Relaxed structures: Mo3VSe8

In Mo3VSe8, every V atom was replaced by Nb or W. Each began in the structure of Mo3VSe8, and the atoms and the lattice relaxed within its symmetry.

Mo3VSe8 (P-6m2), spin-polarized, relaxed in r2SCAN+D3(BJ) (VASP):
{"group": "P-6m2", "cell": {"a": 3.312, "c": 25.862}, "sites": [["Mo", "1d", "1/3", "2/3", 0.5], ["Mo", "2g", 0, 0, 0.2495], ["Se", "2g", 0, 0, 0.4361], ["Se", "2h", "1/3", "2/3", 0.0613], ["Se", "2i", "2/3", "1/3", 0.1856], ["Se", "2i", "2/3", "1/3", 0.3134], ["V", "1a", 0, 0, 0]]}

Mo3VSe8 (P-6m2), spin-polarized, relaxed in rev-vdW-DF2 (VASP):
{"group": "P-6m2", "cell": {"a": 3.313, "c": 25.734}, "sites": [["Mo", "1d", "1/3", "2/3", 0.5], ["Mo", "2g", 0, 0, 0.2484], ["Se", "2g", 0, 0, 0.435], ["Se", "2h", "1/3", "2/3", 0.062], ["Se", "2i", "2/3", "1/3", 0.1835], ["Se", "2i", "2/3", "1/3", 0.3135], ["V", "1a", 0, 0, 0]]}

Mo3NbSe8 (P-6m2), relaxed in r2SCAN+D3(BJ) (VASP):
{"group": "P-6m2", "cell": {"a": 3.347, "c": 25.715}, "sites": [["Mo", "1d", "1/3", "2/3", 0.5], ["Mo", "2g", 0, 0, 0.25], ["Nb", "1a", 0, 0, 0], ["Se", "2g", 0, 0, 0.4362], ["Se", "2h", "1/3", "2/3", 0.066], ["Se", "2i", "2/3", "1/3", 0.1863], ["Se", "2i", "2/3", "1/3", 0.3139]]}

Mo3NbSe8 (P-6m2), relaxed in rev-vdW-DF2 (VASP):
{"group": "P-6m2", "cell": {"a": 3.347, "c": 25.682}, "sites": [["Mo", "1d", "1/3", "2/3", 0.5], ["Mo", "2g", 0, 0, 0.2497], ["Nb", "1a", 0, 0, 0], ["Se", "2g", 0, 0, 0.4353], ["Se", "2h", "1/3", "2/3", 0.0669], ["Se", "2i", "2/3", "1/3", 0.1852], ["Se", "2i", "2/3", "1/3", 0.3145]]}

Mo3WSe8 (P-6m2), relaxed in r2SCAN+D3(BJ) (VASP):
{"group": "P-6m2", "cell": {"a": 3.306, "c": 26.18}, "sites": [["Mo", "1d", "1/3", "2/3", 0.5], ["Mo", "2g", 0, 0, 0.2519], ["Se", "2g", 0, 0, 0.4368], ["Se", "2h", "1/3", "2/3", 0.0635], ["Se", "2i", "2/3", "1/3", 0.1887], ["Se", "2i", "2/3", "1/3", 0.3152], ["W", "1a", 0, 0, 0]]}

Mo3WSe8 (P-6m2), relaxed in rev-vdW-DF2 (VASP):
{"group": "P-6m2", "cell": {"a": 3.308, "c": 26.225}, "sites": [["Mo", "1d", "1/3", "2/3", 0.5], ["Mo", "2g", 0, 0, 0.2522], ["Se", "2g", 0, 0, 0.4361], ["Se", "2h", "1/3", "2/3", 0.0642], ["Se", "2i", "2/3", "1/3", 0.1883], ["Se", "2i", "2/3", "1/3", 0.3161], ["W", "1a", 0, 0, 0]]}
